Relaxed structures: Ir3Ni on amorphous SiO2

The learned potential PET-MAD made the oxide and the electrode by melting and quenching. DFT then relaxed the atoms toward forces of 0.1 eV/Å.

A periodic stack of oxide and electrode (Ir68Ni23O68Si34), relaxed in r2SCAN:
193
Lattice="10.5 0 0 0 10.5 0 0 0 27.3924" pbc="T T T"
O 5.416 4.46 0.014
Si 0.4 6.088 0.126
O 0.966 1.817 0.405
Si 0.04 3.169 0.54
O 4.32 8.069 0.621
O 7.028 9.652 0.59
O 0.62 4.639 0.833
O 0.531 9.736 0.842
O 10.421 7.175 1.233
Si 5.31 5.171 1.453
O 3.809 5.767 1.637
O 6.54 6.293 1.618
O 9.432 2.989 1.731
Si 3.641 7.374 1.912
Si 0.647 8.483 1.871
O 2.163 7.995 2.123
Si 7.144 10.014 2.13
O 5.915 0.592 2.295
O 8.623 0.144 2.408
O 5.843 4.393 2.819
Si 6.943 5.632 3.089
Si 9.236 3.636 3.205
O 8.467 5.059 3.193
O 6.896 8.833 3.207
O 4.439 7.653 3.258
O 10.45 8.993 3.264
Si 9.706 10.402 3.599
Si 5.242 0.72 3.727
O 0.384 1.054 3.759
O 3.899 1.599 3.902
O 0.21 3.685 3.945
O 8.389 2.63 4.144
Si 5.718 8.091 4.156
O 6.599 6.635 4.295
O 4.952 9.768 4.441
O 6.338 1.386 4.718
Si 0.607 2.329 4.761
O 8.828 0.093 4.981
Si 8.531 1.645 5.429
Si 3.412 1.665 5.473
O 2.041 2.506 5.458
O 5.213 8.06 5.825
O 3.226 0.144 5.993
O 10.04 2.098 6.014
Si 6.034 1.499 6.325
Si 4.494 9.562 6.3
O 4.626 2.325 6.382
O 7.546 1.975 6.695
Ni 0.968 5.258 6.672
Ir 8.879 5.296 6.652
O 5.814 10.477 6.831
Ir 2.376 7.015 7.657
Ir 5.097 7.004 7.698
Ni 7.658 7.112 7.828
Ir 10.204 7.071 7.764
Ni 10.298 2.219 8.028
Ir 3.676 9.031 8.511
Ir 1.073 9.022 8.643
Ni 8.969 9.081 8.645
Ir 10.247 4.603 8.668
Ir 2.442 4.689 8.73
Ir 7.588 4.72 8.718
Ni 6.36 9.072 8.695
Ir 5.051 4.742 8.92
Ir 2.53 0.469 9.733
Ni 5.083 0.469 9.835
Ir 7.659 0.47 9.801
Ni 10.313 0.465 9.764
Ir 3.717 2.794 9.93
Ir 1.11 2.778 9.975
Ir 6.342 2.845 10.038
Ir 8.933 2.83 10.048
Ir 1.092 6.716 10.016
Ir 3.736 6.714 9.994
Ir 6.388 6.764 9.998
Ni 8.995 6.795 10.028
Ir 9.008 9.138 11.041
Ir 1.217 9.13 11.142
Ni 3.788 9.094 11.092
Ni 6.333 9.106 11.119
Ni 7.757 4.974 11.164
Ir 10.33 4.686 11.332
Ir 2.515 4.723 11.358
Ir 3.7 1.035 11.985
Ir 6.301 1.062 12.027
Ir 8.978 1.14 12.034
Ir 1.116 1.162 11.968
Ir 4.921 3.385 12.187
Ir 5.012 7.182 12.218
Ni 2.443 7.169 12.288
Ir 7.682 7.2 12.254
Ir 10.35 7.175 12.314
Ni 7.553 3.118 12.476
Ni 2.418 9.617 13.319
Ir 4.982 9.612 13.293
Ir 7.685 9.665 13.311
Ir 10.335 9.665 13.297
Ir 2.478 2.946 13.423
Ir 10.27 2.922 13.444
Ir 6.327 5.204 13.494
Ir 8.938 5.204 13.516
Ir 1.114 5.232 13.65
Ir 3.723 5.312 13.591
Ir 6.329 7.66 14.54
Ir 1.174 7.731 14.558
Ni 3.753 7.681 14.567
Ir 9.034 7.668 14.62
Ir 3.733 0.94 14.656
Ir 1.124 1.014 14.7
Ir 6.372 1 14.71
Ir 8.976 0.957 14.749
Ir 5.01 3.27 14.79
Ir 7.715 3.238 14.899
Ir 1.066 3.545 15.736
Ir 5.041 5.698 15.841
Ir 7.656 5.707 15.826
Ir 2.476 9.523 15.987
Ir 5.105 9.508 15.955
Ir 7.68 9.483 15.977
Ni 10.333 9.487 15.986
Ir 2.438 5.846 16.067
Ir 10.312 5.877 16.061
Ni 3.412 3.658 16.62
Ni 4.8 1.784 16.837
Ir 9.16 3.749 16.863
Ir 2.31 1.533 16.957
Ir 10.216 1.493 16.998
Ir 6.409 3.731 17.136
Ir 1.169 7.684 17.307
Ir 8.599 7.519 17.437
Ir 3.993 7.637 17.433
Ni 6.522 0.556 17.545
Ir 6.329 6.405 17.906
Ni 6.365 8.803 18.046
Ir 3.867 10.251 18.033
Ni 4.199 5.252 18.077
Ir 8.865 10.157 18.078
Ni 8.123 2.065 18.238
Ir 1.103 10.096 18.179
Ni 10.179 8.287 19.104
O 8.502 4.285 20.121
O 0.476 2.947 20.492
O 0.372 5.681 20.452
Si 10.056 4.268 20.732
O 1.648 0.5 21.453
O 1.643 8.129 21.503
Si 0.74 1.867 21.709
Si 7.918 4.636 21.658
Si 1.083 6.56 21.681
O 7.813 6.25 21.792
O 8.788 8.68 21.766
O 9.745 1.137 21.867
O 6.588 3.923 22.228
O 2.224 5.497 22.168
O 9.403 4.208 22.28
Si 1.528 9.587 22.314
Si 9.221 10.157 22.405
Si 8.818 7.247 22.593
O 10.356 6.751 22.702
O 1.511 2.886 22.818
O 4.02 3.682 23.048
O 0.098 9.658 23.126
O 7.808 10.485 23.096
Si 2.471 4.209 23.164
Si 5.582 3.399 23.421
O 2.573 9.755 23.537
O 5.921 1.812 23.659
O 8.349 7.157 24.137
Si 7.216 0.991 24.194
O 8.429 2.025 24.554
O 2.219 4.963 24.619
O 5.9 4.16 24.802
O 1.681 7.735 24.819
Si 2.142 9.307 25.044
Si 2.407 6.382 25.415
O 6.97 0.117 25.534
O 3.978 6.743 25.612
Si 8.517 6.811 25.712
O 1.104 10.339 25.785
O 3.474 9.324 25.948
O 5.928 8.334 25.96
Si 8.719 2.243 26.128
O 7.441 5.685 26.178
O 9.921 6.187 26.233
Si 6.561 4.328 26.265
O 8.431 8.312 26.342
O 9.88 3.311 26.45
Si 4.421 8.097 26.409
Si 7.135 9.277 26.444
O 7.366 2.963 26.688
O 9.32 0.837 26.771
O 1.878 6.353 26.941
Si 0.379 0.412 27.139

A periodic stack of oxide and electrode (Ir68Ni23O68Si34), relaxed in r2SCAN:
193
Lattice="10.5 0 0 0 10.5 0 0 0 25.2913" pbc="T T T"
Si 5.837 4.517 0.298
Si 3.096 5.635 0.389
O 8.25 2.319 0.478
O 2.28 4.269 0.77
O 4.614 5.387 0.84
Si 10.113 6.77 0.916
O 4.652 9.437 0.87
Si 3.327 10.403 0.901
O 8.494 6.893 0.973
O 7.248 9.63 0.962
O 10.442 5.194 1.079
O 0.213 2.513 1.238
O 2.599 6.936 1.179
O 2.01 9.528 1.211
O 6.993 4.648 1.429
Si 0.887 3.977 1.537
Si 9.225 2.03 1.737
Si 7.662 5.986 2.027
Si 1.902 8.128 1.992
O 3.485 1.018 2.082
O 0.338 7.682 2.071
O 9.094 0.461 2.231
Si 7.615 10.259 2.398
O 6.638 1.014 2.687
O 6.512 6.88 2.715
O 8.768 2.969 2.968
O 8.774 5.659 3.13
O 1.056 3.95 3.152
O 2.724 8.444 3.379
O 4.94 2.81 3.49
Si 3.763 1.636 3.557
O 7.317 9.196 3.604
O 2.863 5.93 3.763
Si 6.092 1.742 4.017
Si 6.632 7.776 4.056
O 2.384 1.994 4.295
Si 3.467 7.37 4.348
O 4.82 0.726 4.539
Si 1.213 3.089 4.528
Si 8.768 2.978 4.591
O 5.048 7.705 4.554
Si 9.029 5.906 4.704
O 0.134 6.281 4.725
O 7.351 2.185 4.939
Si 1.678 5.841 4.944
O 10.283 2.426 4.951
O 7.818 7.049 5.011
O 8.667 4.434 5.298
O 1.708 4.312 5.523
O 2.502 7.095 5.708
Ir 4.51 10.051 6.54
Ni 8.795 7.604 6.671
Ir 6.584 8.583 7.552
Ir 2.212 9.877 7.635
Ni 2.098 4.54 7.72
Ni 2.178 7.172 7.674
Ir 6.478 0.617 7.77
Ir 2.263 1.979 7.77
Ir 10.489 8.596 8.143
Ir 10.431 5.943 8.196
Ir 0.081 0.677 8.293
Ni 0.03 3.284 8.253
Ir 4.216 8.507 8.515
Ni 4.162 3.308 8.647
Ni 4.167 0.653 8.729
Ir 4.152 5.894 8.661
Ir 8.436 9.923 8.696
Ir 8.375 2.094 8.765
Ni 8.322 7.114 8.833
Ir 8.438 4.562 8.869
Ir 5.989 2.006 9.849
Ir 6.024 4.594 9.793
Ir 6.032 7.202 9.834
Ir 1.987 3.321 9.889
Ir 1.928 5.899 9.853
Ir 1.93 8.588 9.883
Ni 2.007 0.634 9.96
Ni 5.98 9.853 9.954
Ir 10.361 1.917 10.526
Ni 10.373 4.643 10.614
Ir 10.297 7.28 10.582
Ir 8.053 8.566 10.814
Ir 8.097 0.619 11.042
Ir 8.088 3.273 11.18
Ir 8.068 5.933 11.151
Ir 4.204 0.642 11.302
Ir 4.15 3.28 11.299
Ir 4.147 5.888 11.322
Ir 4.221 8.528 11.298
Ir 1.979 1.989 12.135
Ni 1.89 4.613 12.149
Ir 2.001 9.835 12.147
Ir 1.939 7.211 12.177
Ni 6.11 4.515 12.312
Ni 6.201 7.158 12.345
Ni 6.064 1.886 12.365
Ir 6.409 9.813 12.434
Ir 10.277 0.591 12.75
Ir 10.28 3.292 12.832
Ir 10.145 6.08 12.935
Ni 10.426 8.606 12.864
Ni 8.253 8.1 13.109
Ir 8.152 1.889 13.545
Ir 8.164 4.55 13.578
Ni 4 1.93 13.71
Ir 3.955 4.554 13.662
Ir 4.126 9.83 13.689
Ir 4.045 7.21 13.755
Ir 1.948 0.618 14.428
Ir 1.859 3.261 14.491
Ir 1.819 5.913 14.519
Ir 6.126 5.858 14.544
Ni 6.244 0.554 14.625
Ir 6.003 3.172 14.561
Ir 1.859 8.517 14.602
Ir 6.294 8.476 14.62
Ir 8.71 10.004 14.582
Ir 8.513 6.732 15.008
Ni 10.217 4.678 15.147
Ir 10.224 1.783 15.151
Ir 8.196 3.236 15.863
Ir 4.134 0.526 16.02
Ni 4.262 8.479 16.095
Ir 4.071 5.925 16.161
Ir 3.936 3.257 16.29
Ir 0.445 9.977 16.34
Ir 0.349 6.955 16.432
Ir 1.837 1.867 16.806
Ir 1.758 4.579 16.808
Ir 6.583 7.047 16.823
Ir 8.828 8.574 16.823
Ir 8.633 0.702 16.903
Ir 6.161 1.842 16.864
Ir 6.147 4.497 16.871
Ir 6.46 9.736 16.855
Ir 8.852 5.447 17.209
Ni 2.466 7.331 17.243
Ir 10.166 3.133 17.4
Ir 2.587 9.739 17.44
Ni 3.866 1.45 18.195
Ni 7.845 3.265 18.237
O 6.686 9.622 19.551
O 8.635 0.925 19.847
O 1.063 1.176 19.974
O 5.857 6.719 19.964
O 3.71 1.906 20.198
O 6.269 1.813 20.35
Si 7.177 0.464 20.415
O 0.684 5.096 20.447
Si 6.259 8.24 20.378
Si 10.037 1.284 20.579
O 5.028 4.197 20.699
Si 2.319 1.491 20.973
Si 5.003 2.599 20.977
O 9.893 2.8 21.211
Si 5.718 5.596 21.19
Si 0.619 3.825 21.524
O 7.444 8.05 21.537
O 5.233 8.921 21.503
O 10.11 0.124 21.691
O 1.913 2.869 21.735
Si 0.91 6.143 21.712
O 2.402 6.731 21.674
O 7.159 5.113 21.797
O 7.176 0.059 22.016
O 2.682 0.305 22.009
O 10.445 7.384 22.081
O 4.853 6.373 22.334
Si 6.583 9.098 22.474
O 4.794 2.289 22.572
O 0.65 4.891 22.781
Si 3.444 6.975 22.884
Si 7.754 5.187 23.311
Si 10.049 10.42 23.264
O 7.183 2.343 23.367
O 3.267 8.54 23.377
Si 2.55 10.009 23.417
O 8.419 6.608 23.536
Si 9.638 7.617 23.472
O 9.081 9.152 23.591
O 8.856 4.059 23.783
O 0.982 9.897 23.767
O 9.639 1.359 23.88
Si 5.695 2.079 23.91
O 6.276 8.728 24.007
O 3.044 6 24.115
Si 8.551 2.516 24.188
O 6.454 5.146 24.254
O 5.753 0.621 24.553
O 3.133 0.419 24.657
O 0.089 7.308 24.756
O 5.31 3.047 25.157
Si 5.982 9.709 25.267

A periodic stack of oxide and electrode (Ir68Ni23O68Si34), relaxed in r2SCAN:
193
Lattice="10.5 0 0 0 10.5 0 0 0 27.2878" pbc="T T T"
O 6.621 7.408 0.193
O 4.95 5.312 0.457
Si 3.226 8.438 0.52
O 9.004 3.943 0.845
Si 4.824 3.755 0.871
O 6.342 3.209 1.002
Si 10.423 4.741 0.98
Si 5.57 6.643 1.14
O 1.235 3.82 1.234
O 6.973 9.854 1.274
O 4.354 7.676 1.395
O 2.499 9.49 1.502
Si 7.815 3.203 1.679
O 8.265 1.663 1.806
O 2.106 1.554 2.044
O 3.829 3.642 2.163
Si 7.866 0.194 2.321
Si 2.274 3.141 2.266
O 10.243 5.671 2.288
O 6.393 6.206 2.467
O 9.213 9.845 2.565
Si 2.346 0.084 2.655
O 7.586 3.912 3.132
O 3.64 0.216 3.63
O 1.115 10.133 3.599
O 7.05 0.407 3.7
Si 7.084 5.363 3.664
O 10.428 7.792 3.695
Si 10.212 9.362 3.727
O 1.863 3.546 3.78
Si 10.003 6.253 3.762
O 8.439 6.096 4.201
O 4.467 7.449 4.331
O 5.908 5.211 4.798
O 0.538 5.57 4.822
O 10.214 1.843 4.982
Si 1.766 4.543 5.038
Si 6.584 0.268 5.224
Si 3.724 0.47 5.23
Si 4.597 6.064 5.235
O 9.539 9.73 5.159
O 3.218 5.222 5.314
O 5.214 1.101 5.504
O 6.261 9.202 5.525
Si 4.842 8.415 5.625
O 2.485 1.375 5.718
Si 9.476 0.66 5.874
O 3.689 9.503 5.937
Si 1.011 1.948 6.041
O 7.85 0.863 6.152
O 1.243 3.561 6.273
O 4.928 7.05 6.566
O 0.206 0.812 7.001
Ni 10.259 4.574 7.458
Ni 7.526 1.684 7.967
Ni 0.934 9.796 8.381
Ni 2.24 7.601 8.741
Ir 10.182 7.619 8.696
Ir 4.84 7.665 8.735
Ni 7.488 7.655 8.78
Ir 8.798 5.523 9.117
Ni 0.956 5.533 9.21
Ir 3.536 5.467 9.237
Ir 6.161 5.528 9.266
Ir 2.246 3.406 9.617
Ni 4.861 3.385 9.589
Ir 7.452 3.411 9.574
Ir 10.159 3.395 9.574
Ir 0.93 1.212 10.021
Ir 3.562 1.206 10.028
Ir 6.155 1.179 9.964
Ir 8.802 1.165 10.01
Ir 2.256 9.5 10.43
Ir 4.872 9.513 10.4
Ir 7.483 9.486 10.396
Ir 10.085 9.495 10.422
Ir 0.95 7.275 10.987
Ir 3.557 7.295 10.979
Ni 6.167 7.331 11.01
Ir 8.773 7.319 10.962
Ni 7.47 5.246 11.448
Ni 2.231 5.201 11.505
Ni 4.876 5.205 11.49
Ni 10.136 5.178 11.499
Ni 0.935 3.08 11.888
Ir 3.523 3.117 11.87
Ir 6.16 3.094 11.872
Ir 8.839 3.084 11.877
Ir 2.228 0.898 12.329
Ir 4.853 0.909 12.327
Ir 7.487 0.859 12.307
Ir 10.114 0.866 12.319
Ir 0.907 9.202 12.8
Ir 3.536 9.206 12.813
Ir 6.188 9.202 12.788
Ni 8.794 9.212 12.772
Ni 2.233 7.039 13.284
Ir 4.816 7.034 13.299
Ir 7.489 7.049 13.271
Ir 10.111 7.077 13.266
Ir 0.928 4.922 13.735
Ir 6.177 4.873 13.743
Ir 8.821 4.891 13.74
Ir 3.546 4.878 13.774
Ir 2.238 2.735 14.239
Ir 7.492 2.728 14.219
Ir 10.136 2.728 14.237
Ni 4.858 2.767 14.231
Ni 0.926 0.547 14.634
Ir 8.847 0.521 14.644
Ir 3.511 0.604 14.699
Ir 6.17 0.6 14.655
Ir 2.193 8.928 15.126
Ir 7.511 8.923 15.147
Ni 10.12 8.915 15.069
Ir 4.858 8.916 15.154
Ir 6.157 6.729 15.611
Ir 0.918 6.761 15.618
Ir 8.824 6.765 15.591
Ir 3.508 6.739 15.663
Ni 10.118 4.548 16.039
Ir 2.175 4.569 16.149
Ir 7.506 4.589 16.073
Ir 4.81 4.527 16.193
Ir 3.531 2.386 16.544
Ir 8.826 2.376 16.543
Ir 0.943 2.345 16.584
Ir 6.127 2.402 16.564
Ir 10.196 0.181 16.892
Ni 2.199 0.24 16.969
Ir 4.795 0.23 17.059
Ir 7.475 0.238 17.232
Ir 0.947 8.582 17.487
Ir 3.507 8.583 17.532
Ir 6.154 8.571 17.511
Ir 8.812 8.58 17.498
Ni 2.238 6.359 17.894
Ir 4.837 6.365 17.93
Ir 10.153 6.382 17.861
Ir 7.513 6.394 17.97
Ni 0.804 4.205 18.184
Ni 6.232 4.296 18.349
Ir 8.81 4.224 18.357
Ir 7.503 2.175 18.759
O 10.275 7.698 20.352
O 0.642 2.324 20.897
O 0.204 5.097 21.196
O 1.363 10.079 21.209
Si 0.318 8.821 21.45
Si 10.153 6.567 21.571
Si 1.28 1.115 21.826
Si 0.041 3.584 21.771
O 8.994 3.279 22.04
O 9.448 9.498 22.003
O 8.666 6.413 22.211
O 2.633 1.835 22.417
O 0.62 7.562 22.516
O 6.435 3.155 22.681
O 3.481 7.157 22.723
O 6.283 7.555 22.843
O 8.067 0.932 22.916
Si 7.924 2.521 22.959
O 0.253 0.952 23.09
Si 9.398 0.071 23.196
O 0.869 3.61 23.181
O 3.286 4.524 23.152
Si 2.411 3.16 23.382
Si 7.591 6.74 23.376
Si 4.822 7.681 23.534
Si 3.219 5.982 23.877
O 6.974 5.425 24.066
O 4.647 9.188 24.084
Si 6.562 3.893 24.163
O 7.931 3.047 24.531
O 8.324 7.556 24.554
O 4.556 6.522 24.706
O 9.41 9.93 24.659
O 2.774 2.681 24.879
O 1.973 5.995 24.918
O 5.289 3.582 25.076
O 4.723 0.98 25.345
Si 9.318 8.502 25.389
Si 4.883 9.894 25.513
Si 4.212 2.478 25.572
O 0.268 7.849 25.558
O 6.385 9.593 26.02
Si 1.182 6.678 26.163
O 3.843 9.297 26.592
O 0.237 5.601 26.936
O 8.723 8.78 26.87
O 4.03 2.808 27.131
O 2.195 7.334 27.243
Si 7.167 8.911 27.252

A periodic stack of oxide and electrode (Ir68Ni23O68Si34), relaxed in r2SCAN:
193
Lattice="10.5 0 0 0 10.5 0 0 0 27.8332" pbc="T T T"
O 4.781 1.53 0.171
Si 8.974 7.444 0.952
O 2.71 0.324 1.165
O 7.538 8.149 1.216
Si 6.093 8.861 1.191
O 10.063 8.46 1.545
O 9.357 6.01 1.623
Si 5.296 1.348 1.689
O 6.02 10.397 1.803
O 5.189 7.831 2.058
O 0.492 0.236 2.169
O 5.947 2.784 2.193
Si 2.003 0.718 2.609
Si 10.085 9.554 2.708
O 4.019 1.639 2.77
O 1.381 5.871 2.8
Si 10.263 5.637 2.926
O 3.605 4.318 2.958
Si 4.654 3.12 3.198
O 8.585 10.034 3.154
O 1.474 2.156 3.253
O 10.109 4.072 3.258
Si 5.109 7.326 3.574
Si 2.663 5.449 3.721
O 2.627 10.229 3.763
O 3.641 6.735 3.853
Si 0.124 2.729 4.006
O 9.268 1.839 4.059
O 6.23 6.241 4.13
O 9.627 6.597 4.079
O 0.276 9.016 4.063
Si 8.436 0.515 4.449
O 5.424 8.618 4.51
O 5.192 3.172 4.687
O 6.858 0.74 4.78
O 2.158 4.985 5.182
Si 2.877 10.198 5.362
O 0.573 2.99 5.539
O 4.122 0.767 5.605
Si 0.075 9.456 5.608
Si 6.63 6.147 5.713
Si 9.622 6.716 5.694
O 9.204 10.331 5.721
Si 5.727 0.71 5.956
O 1.392 10.316 6.049
O 8.046 6.793 6.144
Si 5.032 8.552 6.094
O 3.441 8.825 6.074
Si 5.448 3.498 6.239
O 6.607 4.634 6.244
O 10.279 5.378 6.224
Si 1.067 4.36 6.291
O 10.349 8.021 6.333
O 5.49 7.04 6.545
O 6.079 2.067 6.835
O 5.87 9.789 6.764
O 4.096 3.902 6.935
Ir 1.033 4.216 8.635
Ni 7.963 6.567 8.723
Ni 6.848 2.171 8.761
Ir 5.342 6.303 8.816
Ir 3.784 4.043 8.889
Ni 5.407 10.354 9.335
Ni 10.437 6.42 9.407
Ir 3.774 8.213 9.515
Ir 8.859 4.409 9.553
Ir 2.485 6.099 9.657
Ni 1.343 8.431 9.768
Ir 2.889 0.025 9.873
Ir 6.579 8.278 9.858
Ir 7.794 0.129 10.011
Ir 4.758 2.025 10.036
Ni 10.223 2.51 9.977
Ir 2.142 2.426 10.058
Ir 6.249 4.384 10.132
Ir 9.241 8.577 10.06
Ir 0.278 0.163 10.302
Ir 7.829 2.447 10.902
Ni 0.655 4.865 11.042
Ir 8.5 6.366 11.094
Ir 4.754 6.447 11.285
Ir 3.589 4.028 11.546
Ir 4.744 9.343 11.558
Ir 0.348 7.287 11.885
Ir 1.954 9.497 12.034
Ir 7.548 8.927 12.091
Ni 6.4 0.598 12.175
Ir 3.547 1.284 12.199
Ni 9.225 4.164 12.221
Ni 2.436 6.076 12.232
Ir 9.824 1.585 12.297
Ir 5.726 2.944 12.332
Ir 1.419 2.974 12.481
Ir 9.906 9.59 12.647
Ir 6.872 5.319 12.787
Ni 5.843 7.61 13.215
Ir 3.382 7.979 13.417
Ni 7.944 2.586 13.452
Ir 0.483 5.306 13.565
Ir 8.759 7.124 13.672
Ir 4.404 5.487 13.813
Ir 1.34 0.67 13.93
Ni 4.815 10.021 13.868
Ir 0.961 8.4 14.372
Ni 6.519 1.119 14.587
Ir 2.488 3.903 14.6
Ir 9.152 0.517 14.705
Ir 3.936 1.708 14.681
Ir 10.459 2.904 14.665
Ni 8.59 4.743 14.706
Ir 7.13 9.136 14.675
Ir 5.999 3.625 14.781
Ir 6.671 6.363 15.233
Ir 2.425 6.412 15.36
Ni 4.587 7.816 15.527
Ir 2.86 9.888 15.624
Ir 10.273 6.398 15.77
Ir 8.1 2.564 15.957
Ir 9.303 8.732 15.972
Ir 1.829 1.886 16.186
Ir 5.408 10.112 16.264
Ir 4.181 4.55 16.527
Ni 5.451 2.109 16.634
Ni 7.856 0.154 16.824
Ir 1.355 4.387 16.842
Ni 9.324 4.421 17.013
Ni 6.8 4.479 16.976
Ir 10.462 0.265 17.057
Ir 1.248 8.347 17.138
Ir 8.125 6.723 17.449
Ir 5.47 6.694 17.621
Ir 3.827 8.723 17.776
Ni 2.34 0.195 18.036
Ir 2.833 6.376 17.956
Ir 6.674 8.856 18.143
Ir 3.435 2.59 18.245
Ir 8.93 2.015 18.316
Ir 0.122 6.214 18.333
Ni 9.265 8.773 18.358
Ir 4.789 0.513 18.537
Ir 0.93 2.255 18.543
Ir 6.194 2.818 18.829
Ir 4.522 4.76 19.063
Ir 7.2 0.552 19.276
Ni 2.019 4.452 19.307
Ir 7.082 5.191 19.26
Ir 9.985 4.128 19.434
O 9.161 8.736 20.362
Ir 8.051 3.107 20.458
O 1.507 8.078 21.078
O 7.062 7.208 21.241
Si 0.059 8.73 21.326
O 4.287 7.786 21.457
O 0.317 10.312 21.493
Si 8.19 8.31 21.691
O 2.652 5.817 21.768
Si 2.739 7.432 21.907
O 5.221 5.348 21.974
Si 5.605 6.946 21.976
O 0.907 2.167 22.429
O 9.632 7.982 22.483
O 3.217 3.479 22.628
Si 3.765 4.989 22.63
O 7.381 9.279 22.741
Si 0.428 0.681 22.828
Si 1.78 3.183 23.336
O 5.839 7.379 23.52
O 2.549 7.754 23.497
O 0.946 4.542 23.694
O 9.602 0.59 23.822
O 1.359 10.416 23.967
O 3.827 5.575 24.149
Si 6.708 8.62 24.099
O 2.095 2.466 24.74
Si 3.045 6.863 24.781
O 9.867 6.233 25.024
O 7.875 8.009 25.021
O 5.709 9.548 24.98
Si 0.079 10.454 25.017
Si 0.623 5.212 25.157
O 1.833 6.195 25.624
O 10.216 8.988 25.573
Si 9.302 7.628 25.663
O 3.89 7.8 25.778
O 0.271 1.122 26.141
Si 1.24 2.451 26.112
O 0.488 3.913 26.178
Si 4.651 9.172 26.181
O 3.547 10.34 26.473
O 9.117 7.272 27.208
O 2.345 2.204 27.256
O 5.515 8.918 27.522
Si 3.303 0.955 27.64
